Relaxed surfaces of RuIr3 (I4/mmm)

Miller indices refer to the conventional cell with roughly a = 3.8 Å, c = 7.7 Å. A slab's termination, or an adsorbate's site, needn't be the most stable one. Unless it was free, the lattice is the bulk crystal's, which may come from another functional.

A (112) slab (12 Ir and 4 Ru atoms), relaxed in RPBE:
16
Lattice="4.7396 0 0 0 5.4706 0 0 0 21.1214" pbc="T T F"
Ir 1.567 0 7.257
Ir 3.95 1.352 7.268
Ru 1.579 2.735 7.281
Ir 3.95 4.118 7.268
Ru 0.005 0 9.446
Ir 4.737 2.735 9.431
Ir 2.37 1.371 9.46
Ir 2.37 4.099 9.46
Ir 3.163 0 11.69
Ir 0.791 1.364 11.661
Ru 3.156 2.735 11.676
Ir 0.791 4.107 11.661
Ru 1.582 0 13.84
Ir 3.95 1.383 13.853
Ir 1.594 2.735 13.865
Ir 3.95 4.087 13.853

A (112) slab with H added as an adsorbate (1 H, 24 Ir and 8 Ru atoms), relaxed in RPBE with the first 16 atoms held:
33
Lattice="4.7396 5.4706 0 -4.7396 5.4706 0 0 0 21.1214" pbc="T T F"
Ir -0.789 1.352 6.018
Ru 1.579 2.735 6.031
Ir -0.789 4.118 6.018
Ir -3.172 5.471 6.007
Ir 1.567 5.471 6.007
Ir -0.789 6.823 6.018
Ru 1.579 8.206 6.031
Ir -0.789 9.589 6.018
Ir -0.002 2.735 8.181
Ir -2.369 4.099 8.21
Ir 2.37 4.099 8.21
Ru -4.735 5.471 8.196
Ru 0.005 5.471 8.196
Ir -2.369 6.842 8.21
Ir 2.37 6.842 8.21
Ir -0.002 8.206 8.181
Ir 0.792 1.37 10.411
Ru -1.581 2.735 10.423
Ir 0.793 4.108 10.414
Ir -1.578 5.472 10.438
Ir 3.161 5.468 10.442
Ir 0.791 6.832 10.409
Ru -1.585 8.208 10.426
Ir 0.786 9.579 10.408
Ir -0.79 1.396 12.602
Ir 1.566 2.709 12.639
Ir -0.813 4.091 12.602
Ru -3.161 5.472 12.584
Ru 1.563 5.499 12.602
Ir -0.781 6.838 12.6
Ir 1.59 8.203 12.605
Ir -0.754 9.564 12.628
H 2.42 3.999 13.645

A (112) slab with H added as an adsorbate (1 H, 24 Ir and 8 Ru atoms), relaxed in RPBE with the first 16 atoms held:
33
Lattice="4.7396 5.4706 0 -4.7396 5.4706 0 0 0 21.1214" pbc="T T F"
Ir -0.789 1.352 6.018
Ru 1.579 2.735 6.031
Ir -0.789 4.118 6.018
Ir -3.172 5.471 6.007
Ir 1.567 5.471 6.007
Ir -0.789 6.823 6.018
Ru 1.579 8.206 6.031
Ir -0.789 9.589 6.018
Ir -0.002 2.735 8.181
Ir -2.369 4.099 8.21
Ir 2.37 4.099 8.21
Ru -4.735 5.471 8.196
Ru 0.005 5.471 8.196
Ir -2.369 6.842 8.21
Ir 2.37 6.842 8.21
Ir -0.002 8.206 8.181
Ir 0.787 1.361 10.411
Ru -1.587 2.733 10.422
Ir 0.793 4.108 10.408
Ir -1.58 5.471 10.435
Ir 3.16 5.471 10.438
Ir 0.793 6.833 10.408
Ru -1.587 8.209 10.422
Ir 0.787 9.58 10.411
Ir -0.781 1.409 12.639
Ir 1.579 2.723 12.605
Ir -0.792 4.087 12.597
Ru -3.139 5.471 12.583
Ru 1.542 5.471 12.607
Ir -0.792 6.854 12.597
Ir 1.579 8.218 12.605
Ir -0.781 9.532 12.639
H 3.276 5.471 13.619

A (112) slab with H added as an adsorbate (1 H, 24 Ir and 8 Ru atoms), relaxed in RPBE with the first 16 atoms held:
33
Lattice="4.7396 5.4706 0 -4.7396 5.4706 0 0 0 21.1214" pbc="T T F"
Ir -0.789 1.352 6.018
Ru 1.579 2.735 6.031
Ir -0.789 4.118 6.018
Ir -3.172 5.471 6.007
Ir 1.567 5.471 6.007
Ir -0.789 6.823 6.018
Ru 1.579 8.206 6.031
Ir -0.789 9.589 6.018
Ir -0.002 2.735 8.181
Ir -2.369 4.099 8.21
Ir 2.37 4.099 8.21
Ru -4.735 5.471 8.196
Ru 0.005 5.471 8.196
Ir -2.369 6.842 8.21
Ir 2.37 6.842 8.21
Ir -0.002 8.206 8.181
Ir 0.795 1.37 10.418
Ru -1.576 2.735 10.422
Ir 0.795 4.101 10.418
Ir -1.573 5.474 10.444
Ir 3.167 5.467 10.444
Ir 0.788 6.827 10.42
Ru -1.58 8.206 10.417
Ir 0.788 9.585 10.42
Ir -0.8 1.38 12.599
Ir -0.8 4.091 12.599
Ru -3.155 5.459 12.588
Ru 1.584 5.482 12.588
Ir -0.774 6.849 12.599
Ir 1.592 8.206 12.607
Ir -0.774 9.563 12.599
Ir 1.585 2.735 12.692
H 1.652 2.735 14.291

A (112) slab with OH added as an adsorbate (1 H, 24 Ir, 1 O and 8 Ru atoms), relaxed in RPBE with the first 16 atoms held:
34
Lattice="4.7396 5.4706 0 -4.7396 5.4706 0 0 0 21.1214" pbc="T T F"
Ir -0.789 1.352 6.018
Ru 1.579 2.735 6.031
Ir -0.789 4.118 6.018
Ir -3.172 5.471 6.007
Ir 1.567 5.471 6.007
Ir -0.789 6.823 6.018
Ru 1.579 8.206 6.031
Ir -0.789 9.589 6.018
Ir -0.002 2.735 8.181
Ir -2.369 4.099 8.21
Ir 2.37 4.099 8.21
Ru -4.735 5.471 8.196
Ru 0.005 5.471 8.196
Ir -2.369 6.842 8.21
Ir 2.37 6.842 8.21
Ir -0.002 8.206 8.181
Ir 0.797 1.359 10.41
Ru -1.577 2.742 10.416
Ir 0.808 4.081 10.449
Ir -1.577 5.475 10.441
Ir 3.169 5.463 10.427
Ir 0.788 6.832 10.409
Ru -1.578 8.203 10.422
Ir 0.801 9.59 10.424
Ir -0.855 1.382 12.576
Ir -0.798 4.089 12.602
Ru 1.59 5.468 12.587
Ir -0.719 6.852 12.57
Ir 1.596 8.225 12.612
Ir -0.785 9.569 12.599
Ir 1.569 2.73 12.675
Ru -3.167 5.499 12.655
O -3.048 6.841 14.361
H 0.817 1.391 14.797

A (112) slab with OH added as an adsorbate (1 H, 24 Ir, 1 O and 8 Ru atoms), relaxed in RPBE with the first 16 atoms held:
34
Lattice="4.7396 5.4706 0 -4.7396 5.4706 0 0 0 21.1214" pbc="T T F"
Ir -0.789 1.352 6.018
Ru 1.579 2.735 6.031
Ir -0.789 4.118 6.018
Ir -3.172 5.471 6.007
Ir 1.567 5.471 6.007
Ir -0.789 6.823 6.018
Ru 1.579 8.206 6.031
Ir -0.789 9.589 6.018
Ir -0.002 2.735 8.181
Ir -2.369 4.099 8.21
Ir 2.37 4.099 8.21
Ru -4.735 5.471 8.196
Ru 0.005 5.471 8.196
Ir -2.369 6.842 8.21
Ir 2.37 6.842 8.21
Ir -0.002 8.206 8.181
Ir 0.796 1.351 10.426
Ru -1.58 2.742 10.421
Ir 0.784 4.108 10.406
Ir 3.167 5.471 10.43
Ir 0.784 6.837 10.407
Ru -1.579 8.203 10.422
Ir 0.799 9.598 10.431
Ir -1.602 5.47 10.458
Ir -0.815 1.388 12.593
Ir 1.592 2.76 12.607
Ir -0.778 4.075 12.593
Ru 1.577 5.469 12.582
Ir -0.779 6.865 12.592
Ir 1.593 8.177 12.603
Ir -0.817 9.553 12.592
Ru -3.149 5.467 12.715
O -3.214 5.39 14.674
H -3.511 6.247 15.034

A (112) slab with OH added as an adsorbate (1 H, 24 Ir, 1 O and 8 Ru atoms), relaxed in RPBE with the first 16 atoms held:
34
Lattice="4.7396 5.4706 0 -4.7396 5.4706 0 0 0 21.1214" pbc="T T F"
Ir -0.789 1.352 6.018
Ru 1.579 2.735 6.031
Ir -0.789 4.118 6.018
Ir -3.172 5.471 6.007
Ir 1.567 5.471 6.007
Ir -0.789 6.823 6.018
Ru 1.579 8.206 6.031
Ir -0.789 9.589 6.018
Ir -0.002 2.735 8.181
Ir -2.369 4.099 8.21
Ir 2.37 4.099 8.21
Ru -4.735 5.471 8.196
Ru 0.005 5.471 8.196
Ir -2.369 6.842 8.21
Ir 2.37 6.842 8.21
Ir -0.002 8.206 8.181
Ir 0.801 1.389 10.448
Ru -1.58 2.743 10.421
Ir 0.794 4.106 10.416
Ir -1.588 5.47 10.431
Ir 3.168 5.467 10.44
Ir 0.796 6.827 10.411
Ru -1.587 8.215 10.41
Ir 0.759 9.587 10.44
Ir -0.793 1.406 12.603
Ir -0.822 4.09 12.601
Ru -3.163 5.461 12.588
Ru 1.558 5.529 12.565
Ir -0.768 6.804 12.582
Ir 1.6 8.206 12.606
Ir -0.783 9.545 12.643
Ir 1.596 2.72 12.664
O 2.638 3.647 14.343
H -1.679 8.398 14.851

A (112) slab (21 Ir and 7 Ru atoms), relaxed in r2SCAN:
28
Lattice="4.6884 0 0 0 5.4114 0 0 0 27.6779" pbc="T T F"
Ru 4.688 0 7.282
Ir 2.351 1.366 7.274
Ir 4.675 2.706 7.26
Ir 2.351 4.046 7.274
Ir 3.127 0 9.408
Ir 0.783 1.349 9.425
Ru 3.129 2.706 9.415
Ir 0.783 4.062 9.425
Ru 1.564 0 11.624
Ir 3.909 1.353 11.619
Ir 1.568 2.706 11.63
Ir 3.909 4.058 11.619
Ir 0.004 0 13.839
Ir 2.348 1.35 13.839
Ru 0.004 2.706 13.839
Ir 2.348 4.061 13.839
Ir 3.129 2.706 16.048
Ru 3.132 0 16.054
Ir 0.787 1.353 16.059
Ir 0.787 4.058 16.059
Ir 1.57 0 18.269
Ir 3.914 1.349 18.253
Ru 1.568 2.706 18.263
Ir 3.914 4.062 18.253
Ru 0.009 0 20.396
Ir 2.346 1.366 20.404
Ir 0.022 2.706 20.418
Ir 2.346 4.046 20.404

A (111) slab (54 Ir and 18 Ru atoms), relaxed in r2SCAN:
72
Lattice="5.4114 0 0 0 16.2434 0 0 0 25.9001" pbc="T T F"
Ru 0 16.161 7.351
Ir 2.706 16.153 7.36
Ir 1.359 13.995 7.924
Ir 4.052 13.995 7.924
Ir 1.346 5.792 7.968
Ir 4.066 5.792 7.968
Ir 0 3.624 8.544
Ir 2.706 11.737 8.533
Ru 2.706 3.631 8.576
Ru 0 11.76 8.558
Ir 1.346 1.39 9.07
Ir 4.065 1.39 9.07
Ir 1.359 9.503 9.173
Ir 4.052 9.503 9.173
Ir 2.706 7.27 9.647
Ru 0 7.25 9.729
Ir 0 15.335 9.776
Ru 2.706 15.339 9.785
Ir 1.358 4.956 10.414
Ir 4.053 4.956 10.414
Ir 1.35 13.078 10.434
Ir 4.061 13.078 10.434
Ir 0 10.817 11.005
Ru 2.706 10.823 11.001
Ru 0 2.683 11.06
Ir 2.706 2.679 11.067
Ir 1.352 0.431 11.681
Ir 4.059 0.431 11.681
Ir 1.354 8.55 11.679
Ir 4.057 8.55 11.679
Ir 0 6.311 12.308
Ru 2.706 6.302 12.295
Ru 0 14.428 12.301
Ir 2.706 14.432 12.31
Ir 1.349 4.063 12.95
Ir 4.062 4.063 12.95
Ir 1.353 12.185 12.95
Ir 4.059 12.185 12.95
Ir 0 1.816 13.592
Ru 2.706 1.824 13.606
Ru 0 9.942 13.599
Ir 2.706 9.938 13.59
Ir 1.352 7.696 14.22
Ir 4.059 7.696 14.22
Ir 1.354 15.82 14.221
Ir 4.057 15.82 14.221
Ru 0 5.444 14.84
Ir 2.706 5.447 14.833
Ru 2.706 13.547 14.899
Ir 0 13.553 14.895
Ir 1.358 3.17 15.486
Ir 4.053 3.17 15.486
Ir 1.35 11.292 15.466
Ir 4.061 11.292 15.466
Ir 0 9.035 16.124
Ru 2.706 9.031 16.115
Ru 0 0.877 16.171
Ir 2.706 0.856 16.253
Ir 1.359 14.867 16.727
Ir 4.052 14.867 16.727
Ir 1.346 6.736 16.83
Ir 4.065 6.736 16.83
Ru 2.706 4.496 17.324
Ru 0 12.609 17.342
Ir 0 4.502 17.356
Ir 2.706 12.632 17.367
Ir 1.346 2.335 17.932
Ir 4.066 2.335 17.932
Ir 1.359 10.375 17.976
Ir 4.052 10.375 17.976
Ru 0 8.209 18.55
Ir 2.706 8.217 18.54

A (110) slab (36 Ir and 12 Ru atoms), relaxed in r2SCAN:
48
Lattice="5.4114 0 0 0 7.6578 0 0 0 30.6541" pbc="T T F"
Ru 0 0 7.376
Ir 2.706 0 7.383
Ir 1.352 1.878 8.618
Ir 4.059 1.878 8.618
Ir 1.352 5.779 8.618
Ir 4.059 5.779 8.618
Ir 2.706 3.829 9.835
Ir 0 0 9.934
Ru 2.706 0 9.936
Ru 0 3.829 9.853
Ir 1.352 1.912 11.288
Ir 4.059 1.912 11.288
Ir 1.352 5.746 11.288
Ir 4.059 5.746 11.288
Ru 0 0 12.635
Ir 2.706 0 12.627
Ir 0 3.829 12.603
Ru 2.706 3.829 12.601
Ir 1.352 1.91 13.965
Ir 4.059 1.91 13.965
Ir 1.352 5.748 13.965
Ir 4.059 5.748 13.965
Ir 0 0 15.344
Ru 2.706 0 15.348
Ru 0 3.829 15.307
Ir 2.706 3.829 15.31
Ir 1.353 1.919 16.69
Ir 4.058 1.919 16.69
Ir 1.353 5.739 16.69
Ir 4.058 5.739 16.69
Ir 0 3.829 18.027
Ru 2.706 3.829 18.019
Ru 0 0 18.054
Ir 2.706 0 18.051
Ir 1.353 1.917 19.366
Ir 4.058 1.917 19.366
Ir 1.353 5.741 19.366
Ir 4.058 5.741 19.366
Ru 0 3.829 20.718
Ir 2.706 3.829 20.72
Ir 0 0 20.819
Ru 2.706 0 20.801
Ir 1.353 1.951 22.036
Ir 4.058 1.951 22.036
Ir 1.353 5.707 22.036
Ir 4.058 5.707 22.036
Ir 0 3.829 23.271
Ru 2.706 3.829 23.278

A (213) slab (48 Ir and 16 Ru atoms), relaxed in r2SCAN:
64
Lattice="8.5561 0 0 -1.7112 9.2193 0 0 0 25.791" pbc="T T F"
Ru -1.603 9.209 7.364
Ir 0.946 2.503 7.713
Ir 0.086 7.22 7.711
Ir 2.581 0.491 7.989
Ir 1.7 5.114 7.997
Ir 3.418 3.011 8.348
Ir 2.572 7.641 8.35
Ru 5.107 0.962 8.701
Ru 4.24 5.571 8.703
Ir 5.957 3.499 9.047
Ir 5.129 8.128 8.959
Ir 7.671 1.459 9.289
Ir 6.819 6.035 9.296
Ir -0.039 3.976 9.659
Ir -0.884 8.571 9.717
Ru 1.718 1.9 10.078
Ru 0.857 6.48 10.057
Ir 2.573 4.447 10.421
Ir 1.739 9.058 10.452
Ir 4.299 2.381 10.758
Ir 3.441 6.995 10.758
Ir 6.011 0.306 11.126
Ir 5.139 4.933 11.116
Ru 6.865 2.852 11.467
Ru 6.013 7.458 11.476
Ir 0.022 0.788 11.841
Ir -0.847 5.4 11.818
Ir 0.857 3.334 12.18
Ir 0.015 7.941 12.19
Ir 2.575 1.273 12.536
Ir 1.709 5.874 12.547
Ru 3.424 3.82 12.893
Ru 2.566 8.413 12.898
Ir 4.28 6.359 13.245
Ir 5.125 1.74 13.255
Ir 5.974 4.292 13.601
Ir 5.132 8.898 13.611
Ir 7.679 2.226 13.95
Ir 6.836 6.833 13.973
Ru 0.835 0.161 14.324
Ru -0.024 4.774 14.315
Ir 1.689 2.707 14.665
Ir 0.85 7.3 14.675
Ir 3.402 0.633 15.033
Ir 2.549 5.237 15.033
Ir 4.251 3.174 15.339
Ir 3.417 7.786 15.37
Ru 5.983 1.114 15.713
Ru 5.132 5.752 15.734
Ir 6.874 3.662 16.074
Ir 6.028 8.257 16.132
Ir 0.03 1.554 16.502
Ir -0.83 6.198 16.495
Ir 0.032 8.734 16.744
Ir 0.86 4.104 16.832
Ru 2.593 2.051 17.09
Ru 1.749 6.661 17.088
Ir 4.282 0.002 17.443
Ir 3.417 4.592 17.441
Ir 5.12 2.522 17.802
Ir 4.29 7.119 17.794
Ir 6.754 0.51 18.078
Ir 5.904 5.013 18.08
Ru 7.592 3.023 18.427
